Relaxed point defects in In4Sn3O12 (P-1)

Each is one defect in a periodic cell, named by the atoms that it adds and removes. Nearby atoms may have rearranged, and its site needn't be the most stable one. Unless it was free, the lattice is the bulk crystal's, which may come from another functional.

Fe in place of one Sn atom (FeIn24O72Sn17, charge -2, atomic moments summing to 4 μB), relaxed in r2SCAN:
114
Lattice="-7.188 6.1931 -0.0089 2.095 2.4184 -12.0969 -11.3366 -6.1998 -0.0057" pbc="T T T"
O -10.021 -2.868 -11.665
O -2.649 4.858 -11.654
O -7.815 -1.338 -11.642
O -11.029 3.334 -11.644
O -4.858 3.337 -11.635
O -8.83 4.857 -11.65
In -12.917 4.234 -11.483
In -6.749 4.232 -11.478
In -0.561 4.242 -11.47
Sn -10.931 1.309 -10.995
Sn -4.769 1.315 -10.964
Sn -5.766 7.516 -10.993
O -13.021 1.552 -10.949
O -6.86 1.566 -10.944
O -0.668 1.569 -10.928
O -10.599 -0.538 -10.201
O -4.464 -0.54 -10.166
O -5.466 5.664 -10.186
In -9.802 4.409 -9.853
In -3.619 4.42 -9.86
In -8.738 -1.753 -9.809
O -15.759 2.208 -9.7
O -9.599 2.202 -9.685
O -3.402 2.221 -9.687
O -6.417 -2.364 -9.434
O -7.437 3.845 -9.442
O -1.246 3.862 -9.426
Sn -13.835 1.819 -9.057
Sn -7.671 1.817 -9.039
Sn -1.481 1.848 -9.039
O -14.226 -0.152 -8.625
O -5.728 1.384 -8.581
O -9.052 6.053 -8.609
O -7.99 -0.147 -8.539
O -11.925 1.332 -8.549
O 0.423 1.36 -8.523
In -11.581 -0.804 -8.26
In -5.543 -0.78 -8.259
In -6.509 5.408 -8.277
O -9.79 -2 -7.971
O -10.829 4.199 -7.958
O -4.645 4.216 -7.96
In -9.567 -3.907 -7.173
In -10.577 2.24 -7.193
O -8.418 2.235 -7.17
In -4.42 2.275 -7.185
O -14.573 2.052 -7.128
O -2.246 2.117 -7.129
Sn -14.817 -0.653 -6.689
Fe -8.659 -0.705 -6.656
Sn -9.68 5.517 -6.685
O -12.809 -1.336 -6.6
O -6.634 -1.335 -6.554
O -7.654 4.899 -6.562
O -10.421 0.17 -6.544
O -4.315 0.198 -6.544
O -5.315 6.39 -6.532
O -11.125 -3.968 -5.574
O -8.773 -2.463 -5.555
O -12.123 2.241 -5.585
O -5.954 2.239 -5.584
O -9.793 3.764 -5.517
O -3.616 3.755 -5.536
Sn -6.77 -3.074 -5.446
Sn -7.785 3.093 -5.434
Sn -1.61 3.098 -5.427
In -11.966 0.142 -4.986
In -5.884 0.138 -4.953
O -14.152 0.269 -4.97
O -8.042 0.297 -5.004
O -1.852 0.323 -4.979
In -6.857 6.347 -4.926
O -11.792 -1.792 -4.153
O -5.604 -1.786 -4.124
O -6.63 4.4 -4.145
In -9.913 -2.991 -3.857
In -10.95 3.194 -3.833
In -4.767 3.191 -3.837
O -10.693 1.047 -3.567
O -4.513 1.045 -3.593
O -16.835 1.054 -3.599
O -7.365 -3.642 -3.509
O -8.41 2.56 -3.509
O -2.237 2.564 -3.5
Sn -14.93 0.573 -3.073
Sn -8.767 0.563 -3.096
Sn -2.604 0.575 -3.063
O -15.179 -1.441 -2.682
O -8.991 -1.446 -2.673
O -10.005 4.756 -2.671
O -13.025 0.192 -2.39
O -6.845 0.199 -2.412
O -0.659 0.21 -2.438
In -12.806 -2.003 -2.254
In -6.637 -2.007 -2.242
In -7.656 4.189 -2.249
O -10.961 -3.254 -1.936
O -11.979 2.943 -1.92
O -5.81 2.938 -1.927
O -15.764 0.857 -1.188
O -9.581 0.858 -1.191
O -3.416 0.855 -1.177
Sn -10.663 -5.1 -1.112
Sn -11.667 1.089 -1.118
Sn -5.506 1.089 -1.109
In -15.863 -1.841 -0.644
In -9.685 -1.839 -0.634
In -3.516 -1.832 -0.62
O -13.778 -2.458 -0.464
O -11.568 -0.932 -0.458
O -8.621 3.744 -0.455
O -6.413 5.264 -0.473
O -7.602 -2.453 -0.447
O -5.403 -0.928 -0.444

Fe in place of one Sn atom (FeIn24O72Sn17, atomic moments summing to 3.9 μB), loosely relaxed in r2SCAN:
114
Lattice="-7.188 6.1931 -0.0089 2.095 2.4184 -12.0969 -11.3366 -6.1998 -0.0057" pbc="T T T"
O -7.814 -1.314 -11.667
O -11.046 3.331 -11.665
O -4.857 3.341 -11.668
O -2.657 4.857 -11.666
O -10.014 -2.856 -11.645
O -8.846 4.894 -11.648
In -6.752 4.243 -11.51
In -0.575 4.233 -11.468
In -12.926 4.262 -11.494
Sn -10.937 1.305 -10.992
Sn -4.766 1.326 -11.022
Sn -5.772 7.518 -10.989
O -13.015 1.548 -10.93
O -6.844 1.552 -10.939
O -0.679 1.573 -10.932
O -10.629 -0.537 -10.178
O -4.455 -0.523 -10.204
O -5.469 5.664 -10.187
In -8.771 -1.768 -9.863
In -9.793 4.419 -9.854
In -3.623 4.422 -9.872
O -15.77 2.209 -9.678
O -9.595 2.212 -9.705
O -3.41 2.204 -9.731
O -7.438 3.85 -9.456
O -6.423 -2.345 -9.442
O -1.267 3.849 -9.424
Sn -13.838 1.837 -9.051
Sn -7.666 1.839 -9.059
Sn -1.495 1.834 -9.046
O -14.202 -0.148 -8.612
O -8.016 -0.142 -8.592
O -9.05 6.045 -8.592
O -11.935 1.36 -8.52
O -5.754 1.364 -8.535
O 0.413 1.353 -8.53
In -11.66 -0.793 -8.27
In -5.493 -0.78 -8.283
In -6.512 5.397 -8.271
O -9.786 -1.988 -7.958
O -10.82 4.198 -7.954
O -4.632 4.208 -7.97
In -9.578 -3.936 -7.185
O -8.43 2.132 -7.157
In -10.599 2.253 -7.165
In -4.421 2.269 -7.183
O -14.577 2.083 -7.121
O -2.256 2.113 -7.134
Sn -14.818 -0.67 -6.686
Sn -8.638 -0.667 -6.66
Sn -9.661 5.497 -6.668
O -6.621 -1.37 -6.578
O -12.813 -1.341 -6.571
O -7.657 4.838 -6.557
O -10.487 0.168 -6.537
O -4.3 0.18 -6.524
O -5.318 6.371 -6.533
O -11.117 -3.983 -5.572
O -5.92 2.24 -5.564
O -8.764 -2.458 -5.538
O -12.094 2.196 -5.486
O -9.783 3.715 -5.512
O -3.613 3.755 -5.527
Sn -7.79 3.003 -5.405
Sn -13.937 3.069 -5.425
Sn -1.61 3.072 -5.429
O -14.171 0.316 -4.987
O -1.856 0.31 -4.967
O -7.985 0.372 -5.022
In -11.981 0.109 -4.892
In -5.851 0.145 -4.941
In -6.856 6.322 -4.916
O -11.803 -1.834 -4.144
O -5.612 -1.786 -4.126
O -6.665 4.366 -4.133
In -9.906 -2.985 -3.841
In -10.885 3.146 -3.798
In -4.756 3.198 -3.827
O -16.841 1.042 -3.581
O -10.442 0.953 -3.645
O -7.415 -3.621 -3.496
O -4.568 1.015 -3.48
O -8.415 2.474 -3.458
O -2.277 2.549 -3.505
Sn -14.924 0.577 -3.071
Fe -8.762 0.591 -3.052
Sn -2.603 0.567 -3.042
O -15.138 -1.431 -2.674
O -8.996 -1.325 -2.738
O -9.982 4.745 -2.676
O -12.935 0.228 -2.51
O -0.657 0.214 -2.424
O -7.026 0.286 -2.422
In -6.675 -1.955 -2.283
In -12.813 -2.013 -2.248
In -7.664 4.175 -2.241
O -11.96 2.909 -1.96
O -10.936 -3.236 -1.944
O -5.796 2.974 -1.927
O -15.743 0.843 -1.182
O -9.619 0.841 -1.187
O -3.41 0.831 -1.156
Sn -5.518 1.116 -1.16
Sn -10.653 -5.093 -1.118
Sn -11.67 1.092 -1.079
In -9.682 -1.769 -0.673
In -15.86 -1.825 -0.629
In -3.524 -1.81 -0.632
O -5.438 -0.913 -0.572
O -13.783 -2.463 -0.46
O -7.617 -2.43 -0.49
O -11.601 -0.943 -0.466
O -6.409 5.281 -0.459
O -8.625 3.76 -0.449

Fe in place of one Sn atom (FeIn24O72Sn17, charge +2, atomic moments summing to 3.7 μB), loosely relaxed in r2SCAN:
114
Lattice="-7.188 6.1931 -0.0089 2.095 2.4184 -12.0969 -11.3366 -6.1998 -0.0057" pbc="T T T"
O -10.007 -2.863 -11.652
O -7.808 -1.339 -11.658
O -11.032 3.329 -11.665
O -4.826 3.342 -11.681
O -8.785 4.794 -11.69
O -2.628 4.869 -11.669
In -12.92 4.233 -11.475
In -6.707 4.22 -11.489
In -0.553 4.247 -11.472
Sn -10.932 1.314 -10.98
Sn -4.764 1.33 -11.003
O -6.856 1.66 -10.992
Sn -5.767 7.509 -10.993
O -0.676 1.537 -10.932
O -13.008 1.569 -10.924
O -10.627 -0.531 -10.179
O -4.446 -0.532 -10.211
O -5.46 5.651 -10.191
In -8.789 -1.786 -9.863
In -9.781 4.418 -9.862
In -3.6 4.432 -9.868
O -15.772 2.203 -9.683
O -9.606 2.213 -9.661
O -3.412 2.21 -9.72
O -6.42 -2.341 -9.421
O -7.45 3.843 -9.421
O -1.269 3.848 -9.434
Sn -7.669 1.831 -9.06
Sn -1.493 1.836 -9.054
Sn -13.843 1.841 -9.045
O -8.021 -0.151 -8.625
O -14.208 -0.137 -8.592
O -5.746 1.358 -8.59
O -9.043 6.043 -8.61
O -11.938 1.356 -8.514
O 0.416 1.359 -8.536
In -11.685 -0.797 -8.276
In -5.499 -0.784 -8.278
In -6.5 5.409 -8.281
O -9.808 -1.976 -7.956
O -4.635 4.206 -7.97
O -10.812 4.202 -7.946
In -9.591 -3.928 -7.185
In -10.6 2.255 -7.167
In -4.424 2.265 -7.206
O -8.402 1.964 -7.064
O -14.593 2.149 -7.131
O -2.257 2.087 -7.133
Sn -14.841 -0.683 -6.679
Sn -8.682 -0.648 -6.682
Sn -9.664 5.523 -6.686
O -12.834 -1.342 -6.562
O -7.663 4.836 -6.582
O -6.676 -1.26 -6.53
O -10.509 0.175 -6.521
O -4.313 0.183 -6.533
O -5.332 6.375 -6.529
O -11.125 -3.984 -5.565
O -5.947 2.203 -5.555
O -8.792 -2.433 -5.533
O -12.124 2.221 -5.489
O -9.767 3.705 -5.516
O -3.634 3.74 -5.529
Sn -6.79 -3.104 -5.412
Sn -7.77 3.076 -5.439
Sn -1.624 3.064 -5.436
O -1.86 0.294 -4.969
O -14.203 0.354 -4.996
In -12.028 0.113 -4.912
In -5.835 0.149 -4.933
In -6.859 6.329 -4.906
O -8.062 0.215 -4.788
O -11.812 -1.825 -4.148
O -5.633 -1.78 -4.123
O -6.68 4.355 -4.129
In -9.93 -2.993 -3.857
In -10.947 3.194 -3.836
In -4.739 3.189 -3.814
O -10.413 1.004 -3.74
O -16.857 1.039 -3.557
O -7.468 -3.579 -3.475
O -8.321 2.382 -3.472
O -2.29 2.54 -3.508
O -4.581 0.99 -3.445
Sn -14.933 0.588 -3.069
Fe -8.79 0.59 -3.075
Sn -2.589 0.552 -3.04
O -15.119 -1.425 -2.676
O -9.091 -1.222 -2.714
O -9.948 4.708 -2.694
O -12.913 0.252 -2.55
O -0.649 0.209 -2.434
O -7.047 0.256 -2.388
In -12.817 -2.008 -2.264
In -6.625 -1.986 -2.243
In -7.632 4.174 -2.213
O -11.951 2.911 -1.963
O -10.915 -3.223 -1.943
O -5.779 2.962 -1.929
O -9.543 0.986 -1.402
O -15.729 0.838 -1.176
Sn -10.643 -5.106 -1.128
O -3.381 0.805 -1.149
Sn -11.686 1.092 -1.095
Sn -5.473 1.117 -1.136
In -15.84 -1.809 -0.625
In -9.695 -1.848 -0.622
In -3.497 -1.827 -0.634
O -5.425 -0.93 -0.572
O -13.747 -2.429 -0.458
O -7.632 -2.429 -0.484
O -11.543 -0.889 -0.475
O -6.403 5.271 -0.471
O -8.612 3.736 -0.448

Fe in place of one Sn atom (FeIn24O72Sn17, charge -4, atomic moments summing to 3.9 μB), loosely relaxed in r2SCAN:
114
Lattice="-7.188 6.1931 -0.0089 2.095 2.4184 -12.0969 -11.3366 -6.1998 -0.0057" pbc="T T T"
O -10.029 -2.877 -11.698
O -7.816 -1.348 -11.668
O -11.029 3.338 -11.645
O -4.845 3.352 -11.609
O -8.83 4.857 -11.64
O -2.645 4.866 -11.649
In -12.919 4.231 -11.486
In -6.749 4.227 -11.462
In -0.555 4.25 -11.462
Sn -10.946 1.312 -10.986
O -13.038 1.555 -10.977
O -6.859 1.608 -10.974
Sn -5.766 7.514 -10.999
Sn -4.772 1.322 -10.936
O -0.667 1.567 -10.923
O -10.603 -0.537 -10.215
O -4.469 -0.541 -10.158
O -5.47 5.666 -10.18
In -3.619 4.421 -9.855
In -8.735 -1.754 -9.828
In -9.808 4.412 -9.847
O -15.75 2.204 -9.731
O -9.595 2.209 -9.697
O -3.383 2.226 -9.677
O -6.405 -2.384 -9.447
O -7.44 3.85 -9.432
O -1.241 3.867 -9.424
Sn -13.84 1.808 -9.075
Sn -7.667 1.814 -9.057
Sn -1.465 1.855 -9.029
O -7.9 -0.162 -8.675
O -14.233 -0.154 -8.636
O -11.919 1.347 -8.612
O -5.704 1.42 -8.618
O -9.041 6.054 -8.606
O 0.433 1.363 -8.508
In -5.587 -0.768 -8.267
In -6.512 5.412 -8.264
In -11.556 -0.8 -8.25
O -9.801 -2.016 -8.025
O -10.833 4.198 -7.957
O -4.65 4.224 -7.957
In -9.562 -3.883 -7.153
In -10.595 2.24 -7.203
O -8.422 2.205 -7.186
In -4.409 2.282 -7.191
O -14.561 2.032 -7.141
O -2.241 2.123 -7.126
Sn -14.818 -0.637 -6.693
Sn -9.682 5.496 -6.686
O -12.822 -1.342 -6.609
Fe -8.641 -0.662 -6.645
O -10.506 0.213 -6.564
O -4.306 0.208 -6.562
O -7.656 4.872 -6.557
O -6.577 -1.349 -6.522
O -5.319 6.394 -6.519
O -11.137 -3.978 -5.563
O -5.94 2.244 -5.603
O -12.128 2.253 -5.565
O -8.76 -2.525 -5.532
O -9.795 3.74 -5.514
O -3.62 3.765 -5.535
Sn -6.772 -3.081 -5.434
Sn -7.799 3.034 -5.423
Sn -1.614 3.108 -5.427
In -11.963 0.148 -4.994
In -5.878 0.126 -4.974
O -14.152 0.274 -4.967
O -1.863 0.301 -4.977
O -8.007 0.399 -4.949
In -6.867 6.329 -4.926
O -11.793 -1.789 -4.156
O -5.6 -1.777 -4.088
O -6.631 4.382 -4.145
In -9.91 -2.998 -3.856
In -10.957 3.194 -3.825
In -4.774 3.185 -3.846
O -16.844 1.036 -3.586
O -4.525 1.04 -3.597
O -7.354 -3.649 -3.47
O -10.703 1.041 -3.539
O -8.44 2.588 -3.467
O -2.246 2.563 -3.502
Sn -14.93 0.57 -3.072
Sn -8.761 0.578 -3.071
Sn -2.618 0.573 -3.069
O -15.182 -1.447 -2.694
O -8.991 -1.442 -2.667
O -10.021 4.762 -2.659
O -0.667 0.211 -2.457
O -13.031 0.181 -2.38
O -6.856 0.198 -2.358
In -12.806 -2.006 -2.258
In -6.636 -2.002 -2.224
In -7.654 4.197 -2.247
O -10.966 -3.253 -1.948
O -11.98 2.943 -1.906
O -5.808 2.933 -1.927
O -15.758 0.841 -1.185
O -9.578 0.859 -1.173
O -3.414 0.861 -1.174
Sn -10.661 -5.105 -1.134
Sn -11.665 1.085 -1.119
Sn -5.501 1.09 -1.092
In -15.862 -1.844 -0.659
In -9.686 -1.84 -0.634
In -3.519 -1.838 -0.611
O -13.782 -2.461 -0.474
O -11.573 -0.938 -0.455
O -8.623 3.739 -0.452
O -6.42 5.253 -0.495
O -7.604 -2.455 -0.433
O -5.4 -0.93 -0.417

Fe in place of one Sn atom (FeIn24O72Sn17, charge -1, atomic moments summing to 4.8 μB), loosely relaxed in r2SCAN:
114
Lattice="-7.188 6.1931 -0.0089 2.095 2.4184 -12.0969 -11.3366 -6.1998 -0.0057" pbc="T T T"
O -10.022 -2.871 -11.672
O -2.65 4.856 -11.655
O -7.815 -1.339 -11.645
O -11.03 3.333 -11.639
O -4.859 3.336 -11.632
O -8.832 4.856 -11.649
In -12.918 4.236 -11.485
In -6.75 4.231 -11.477
In -0.561 4.241 -11.471
Sn -10.93 1.309 -10.994
Sn -4.768 1.317 -10.963
Sn -5.763 7.516 -11.001
O -13.018 1.546 -10.948
O -6.857 1.569 -10.944
O -0.663 1.567 -10.927
O -10.598 -0.538 -10.202
O -4.465 -0.537 -10.168
O -5.467 5.667 -10.19
In -9.8 4.41 -9.852
In -3.618 4.422 -9.859
In -8.735 -1.753 -9.811
O -15.759 2.208 -9.708
O -9.598 2.201 -9.683
O -3.401 2.222 -9.687
O -6.416 -2.366 -9.437
O -7.437 3.846 -9.439
O -1.242 3.862 -9.426
Sn -13.835 1.817 -9.058
Sn -7.67 1.818 -9.038
Sn -1.479 1.849 -9.038
O -14.229 -0.151 -8.623
O -5.728 1.384 -8.582
O -9.056 6.057 -8.608
O -7.989 -0.146 -8.541
O -11.926 1.331 -8.549
O 0.421 1.36 -8.515
In -11.579 -0.804 -8.259
In -5.54 -0.781 -8.26
In -6.505 5.411 -8.278
O -9.781 -1.996 -7.966
O -10.825 4.198 -7.959
O -4.644 4.217 -7.96
In -9.569 -3.908 -7.169
In -10.576 2.238 -7.193
O -8.415 2.225 -7.164
In -4.419 2.275 -7.186
O -14.575 2.049 -7.128
O -2.246 2.119 -7.127
Sn -14.817 -0.651 -6.688
Fe -8.656 -0.709 -6.651
Sn -9.68 5.519 -6.686
O -12.81 -1.334 -6.599
O -6.636 -1.34 -6.561
O -7.654 4.901 -6.565
O -10.417 0.168 -6.545
O -4.314 0.198 -6.547
O -5.314 6.389 -6.528
O -11.128 -3.967 -5.568
O -8.775 -2.466 -5.555
O -12.124 2.242 -5.586
O -5.958 2.239 -5.584
O -9.792 3.766 -5.519
O -3.617 3.757 -5.536
Sn -6.77 -3.074 -5.447
Sn -7.783 3.103 -5.438
Sn -1.611 3.102 -5.427
In -11.965 0.144 -4.987
In -5.884 0.138 -4.956
O -14.153 0.272 -4.969
O -8.042 0.27 -4.996
O -1.852 0.319 -4.979
In -6.858 6.351 -4.922
O -11.797 -1.789 -4.151
O -5.607 -1.785 -4.125
O -6.63 4.402 -4.146
In -9.915 -2.988 -3.855
In -10.952 3.195 -3.836
In -4.766 3.188 -3.837
O -4.513 1.043 -3.599
O -16.838 1.056 -3.591
O -10.691 1.051 -3.571
O -7.367 -3.642 -3.511
O -8.401 2.555 -3.519
O -2.239 2.563 -3.503
Sn -14.931 0.574 -3.074
Sn -8.769 0.563 -3.096
Sn -2.607 0.574 -3.066
O -15.179 -1.441 -2.682
O -8.996 -1.445 -2.668
O -10.005 4.754 -2.671
O -13.027 0.194 -2.386
O -6.847 0.2 -2.405
O -0.662 0.21 -2.44
In -12.809 -2.003 -2.256
In -7.658 4.187 -2.253
In -6.639 -2.005 -2.244
O -10.964 -3.255 -1.935
O -11.98 2.942 -1.918
O -5.808 2.935 -1.927
O -15.765 0.856 -1.188
O -9.585 0.862 -1.192
O -3.419 0.856 -1.18
Sn -10.664 -5.1 -1.118
Sn -11.669 1.09 -1.115
Sn -5.507 1.089 -1.105
In -15.862 -1.842 -0.643
In -9.687 -1.839 -0.632
In -3.516 -1.831 -0.619
O -13.777 -2.458 -0.465
O -11.568 -0.928 -0.456
O -8.62 3.743 -0.457
O -6.413 5.264 -0.481
O -7.602 -2.45 -0.446
O -5.401 -0.926 -0.442

Fe in place of one Sn atom (FeIn24O72Sn17, charge +1, atomic moments summing to 2.9 μB), loosely relaxed in r2SCAN:
114
Lattice="-7.188 6.1931 -0.0089 2.095 2.4184 -12.0969 -11.3366 -6.1998 -0.0057" pbc="T T T"
O -7.809 -1.338 -11.656
O -11.028 3.33 -11.678
O -4.826 3.341 -11.673
O -8.788 4.797 -11.687
O -2.639 4.876 -11.672
O -10.018 -2.861 -11.642
In -12.918 4.229 -11.48
In -6.709 4.217 -11.504
In -0.564 4.255 -11.476
Sn -10.928 1.32 -10.99
Sn -4.76 1.326 -11.016
O -6.851 1.634 -10.985
Sn -5.774 7.511 -10.982
O -0.685 1.535 -10.933
O -13.009 1.578 -10.928
O -10.632 -0.526 -10.183
O -4.443 -0.531 -10.208
O -5.461 5.652 -10.188
In -8.786 -1.779 -9.857
In -9.781 4.417 -9.865
In -3.603 4.427 -9.871
O -15.77 2.209 -9.674
O -9.6 2.216 -9.675
O -3.413 2.205 -9.719
O -6.417 -2.337 -9.423
O -7.442 3.842 -9.429
O -1.269 3.849 -9.435
Sn -7.669 1.831 -9.057
Sn -1.494 1.834 -9.053
Sn -13.839 1.842 -9.043
O -14.204 -0.14 -8.596
O -8.031 -0.147 -8.613
O -5.751 1.355 -8.573
O -9.044 6.041 -8.608
O -11.936 1.36 -8.516
O 0.418 1.359 -8.542
In -11.681 -0.791 -8.275
In -5.495 -0.783 -8.273
In -6.503 5.405 -8.279
O -9.806 -1.973 -7.952
O -10.814 4.201 -7.953
O -4.632 4.2 -7.97
In -9.581 -3.927 -7.19
In -10.603 2.257 -7.161
In -4.43 2.259 -7.194
O -8.411 1.992 -7.077
O -14.58 2.146 -7.125
O -2.259 2.085 -7.133
Sn -14.833 -0.689 -6.682
Sn -8.677 -0.637 -6.657
Sn -9.666 5.522 -6.681
O -12.829 -1.352 -6.567
O -7.663 4.833 -6.577
O -6.668 -1.267 -6.534
O -10.512 0.176 -6.523
O -4.314 0.181 -6.521
O -5.324 6.373 -6.538
O -11.118 -3.983 -5.576
O -5.953 2.205 -5.556
O -8.783 -2.439 -5.535
O -12.116 2.212 -5.484
O -9.781 3.72 -5.525
O -3.63 3.733 -5.53
Sn -6.772 -3.095 -5.406
Sn -7.785 3.06 -5.418
Sn -1.616 3.059 -5.434
O -14.195 0.329 -4.995
O -1.853 0.304 -4.969
In -12.017 0.11 -4.902
In -5.856 0.15 -4.904
In -6.854 6.332 -4.914
O -8.055 0.224 -4.805
O -11.807 -1.833 -4.15
O -5.615 -1.785 -4.121
O -6.673 4.366 -4.133
In -9.917 -2.979 -3.847
In -10.898 3.158 -3.817
In -4.749 3.192 -3.817
O -10.428 0.957 -3.703
O -16.849 1.048 -3.577
O -7.447 -3.591 -3.48
O -4.569 1.009 -3.459
O -8.388 2.433 -3.484
O -2.278 2.544 -3.505
Sn -14.932 0.587 -3.073
Fe -8.774 0.582 -3.077
Sn -2.594 0.559 -3.039
O -15.13 -1.426 -2.679
O -9.056 -1.262 -2.704
O -9.967 4.728 -2.685
O -12.926 0.238 -2.54
O -0.653 0.203 -2.426
O -7.038 0.272 -2.399
In -12.814 -2.008 -2.265
In -6.655 -1.953 -2.261
In -7.657 4.16 -2.229
O -11.953 2.91 -1.965
O -10.927 -3.236 -1.937
O -5.792 2.974 -1.93
O -9.535 0.979 -1.386
O -15.741 0.836 -1.181
O -3.396 0.831 -1.152
Sn -5.498 1.115 -1.161
Sn -10.654 -5.109 -1.118
Sn -11.664 1.088 -1.117
In -15.85 -1.807 -0.629
In -9.683 -1.844 -0.642
In -3.506 -1.832 -0.637
O -5.423 -0.927 -0.568
O -13.753 -2.421 -0.46
O -7.62 -2.443 -0.483
O -11.538 -0.894 -0.48
O -6.409 5.276 -0.455
O -8.616 3.742 -0.443

One O vacancy (In24O71Sn18), relaxed in r2SCAN:
113
Lattice="-7.188 6.1931 -0.0089 -5.093 8.6115 -12.1058 -16.4296 2.4117 -12.1115" pbc="T T T"
O -22.338 11.925 -23.743
O -20.865 10.828 -21.795
Sn -18.933 10.456 -21.16
O -26.487 14.663 -20.714
O -24.223 16.172 -20.632
In -23.957 14.027 -20.387
O -22.11 12.831 -20.065
O -19.698 10.793 -19.264
In -21.856 10.884 -19.284
Sn -19.906 7.883 -18.797
Sn -20.941 14.191 -18.791
O -25.082 13.414 -18.7
O -18.914 13.524 -18.684
O -22.785 15.008 -18.619
O -17.233 10.873 -17.653
O -21.068 12.43 -17.674
Sn -19.07 11.728 -17.556
O -23.298 10.824 -17.547
O -19.262 8.935 -17.17
O -13.112 8.947 -17.06
In -17.129 8.785 -17.001
In -18.113 14.946 -17.043
O -16.882 6.843 -16.238
O -17.942 13.001 -16.241
In -16.04 11.834 -15.932
In -22.172 11.928 -15.947
O -19.87 11.185 -15.675
O -15.796 9.677 -15.615
O -13.509 11.183 -15.602
Sn -20.218 9.119 -15.297
Sn -13.852 9.225 -15.136
O -20.241 7.085 -14.762
O -15.068 13.375 -14.756
O -14.08 7.231 -14.746
O -18.221 8.859 -14.608
O -11.915 8.819 -14.513
In -17.949 6.64 -14.373
In -18.962 12.791 -14.364
In -12.731 12.777 -14.326
O -15.974 5.297 -14.089
O -10.904 11.521 -14.013
O -17.108 11.577 -14.048
O -20.95 9.455 -13.348
O -14.693 9.475 -13.263
O -8.493 9.471 -13.283
Sn -16.805 9.701 -13.303
Sn -10.591 9.689 -13.183
Sn -22.984 9.701 -13.122
In -20.969 6.758 -12.732
In -14.79 6.78 -12.728
O -16.695 7.667 -12.672
In -15.802 12.959 -12.722
O -18.87 6.15 -12.558
O -12.714 6.145 -12.558
O -10.493 7.685 -12.527
O -13.719 12.346 -12.542
O -18.241 9.505 -11.727
O -16.04 11.041 -11.68
O -15.031 4.86 -11.636
O -12.053 9.52 -11.62
O -9.849 11.042 -11.645
In -12.93 4.218 -11.51
In -13.953 10.424 -11.476
In -7.775 10.445 -11.468
Sn -18.123 7.507 -11.04
Sn -11.95 7.499 -10.978
Sn -5.785 7.489 -10.957
O -20.213 7.758 -10.955
O -14.039 7.733 -10.938
O -7.864 7.734 -10.918
O -11.631 5.647 -10.198
O -17.829 5.668 -10.194
O -12.661 11.843 -10.162
In -9.783 4.416 -9.867
In -10.815 10.6 -9.852
In -15.982 4.42 -9.83
O -16.775 8.404 -9.756
O -10.615 8.385 -9.644
O -13.603 3.855 -9.452
O -14.623 10.031 -9.435
O -8.462 10.039 -9.434
Sn -14.86 8.026 -9.057
Sn -8.671 8.028 -9.039
O -9.011 6.041 -8.598
O -15.254 6.058 -8.612
O -12.954 7.53 -8.532
O -6.762 7.565 -8.515
In -12.644 5.392 -8.281
In -6.504 5.407 -8.249
O -10.783 4.207 -7.966
O -11.815 10.376 -7.955
In -10.616 2.279 -7.16
In -11.584 8.431 -7.189
O -15.627 8.27 -7.135
O -9.384 8.257 -7.098
Sn -9.609 5.532 -6.66
O -7.629 4.824 -6.565
O -11.452 6.365 -6.537
O -5.297 6.374 -6.535
O -5.949 2.213 -5.579
O -9.788 3.745 -5.523
O -3.589 3.712 -5.512
Sn -7.777 3.073 -5.431
Sn -8.753 9.256 -5.413
O -8.928 6.478 -4.958
In -6.7 6.343 -4.769
O -6.613 4.351 -4.121
In -4.762 3.149 -3.825
O -4.449 1.028 -3.614
O -2.163 2.537 -3.488
Sn -9.737 6.761 -3.068
O -7.723 6.412 -2.49
O -6.435 5.244 -0.415

One interstitial Ag atom (AgIn16O48Sn12), relaxed in r2SCAN with the lattice free:
77
Lattice="-5.2098 -6.2195 0.0961 -7.3249 6.273 -0.0109 -14.479 -9.8737 -11.9406" pbc="T T T"
O -19.305 -7.508 -11.569
O -15.258 -8.944 -11.4
O -18.185 -13.87 -11.312
O -21.637 -9.018 -11.259
In -23.442 -7.965 -11.284
In -17.187 -8.019 -11.273
Ag -19.614 -12.183 -11.084
Sn -15.163 -11.015 -10.851
O -17.259 -10.79 -10.717
O -18.638 -4.578 -10.722
Sn -21.824 -10.873 -10.418
O -22.231 -6.596 -10.01
O -16.19 -6.611 -9.941
In -20.301 -7.922 -9.723
In -13.909 -8.117 -9.556
O -13.918 -10.252 -9.383
O -20.102 -10.154 -9.413
O -17.972 -8.513 -9.247
O -19.007 -2.265 -9.212
Sn -18.14 -10.518 -8.805
Sn -19.293 -4.282 -8.798
O -13.403 -6.288 -8.469
O -19.552 -6.278 -8.377
O -17.304 -4.657 -8.448
O -16.295 -11.061 -8.184
In -10.685 -6.957 -8.12
In -17.02 -6.986 -8.046
O -16.14 -1.881 -7.885
O -15.111 -8.176 -7.767
In -15.895 -3.822 -7.052
O -13.709 -4.013 -6.987
O -12.701 -10.228 -6.91
In -14.887 -10.12 -6.937
Sn -15.007 -0.606 -6.566
Sn -13.959 -6.798 -6.527
O -15.83 -5.931 -6.453
O -12.97 -1.258 -6.459
O -11.91 -7.442 -6.42
O -9.509 -5.991 -6.358
O -17.499 -3.831 -5.463
O -14.043 -8.579 -5.355
O -11.203 -3.9 -5.396
O -15.114 -2.38 -5.433
Sn -11.996 -9.203 -5.271
Sn -13.069 -3.034 -5.303
O -13.316 -5.807 -4.862
In -12.139 0.276 -4.887
O -14.311 0.454 -4.939
In -11.114 -5.972 -4.744
O -11.892 -1.669 -4.079
O -10.843 -7.917 -3.969
In -10.02 -2.854 -3.776
In -16.311 -2.892 -3.724
O -10.733 1.205 -3.649
O -13.655 -3.537 -3.385
O -7.363 -3.539 -3.433
O -9.705 -5.044 -3.348
Sn -7.695 -5.507 -3.027
Sn -8.872 0.697 -3.037
O -7.911 -7.54 -2.756
O -9.042 -1.34 -2.617
O -6.924 0.379 -2.491
O -13.091 0.344 -2.379
In -12.896 -1.89 -2.181
In -6.701 -1.859 -2.15
O -11.032 -3.131 -1.864
O -4.661 -3.201 -1.812
Sn -5.4 1.189 -1.329
O -8.431 -5.342 -1.086
O -9.708 0.891 -1.15
Sn -11.796 1.187 -1.003
In -3.325 -1.483 -0.856
O -5.315 -0.762 -0.817
In -9.817 -1.768 -0.587
O -8.758 3.847 -0.515
O -11.749 -0.865 -0.384
O -7.694 -2.281 -0.31
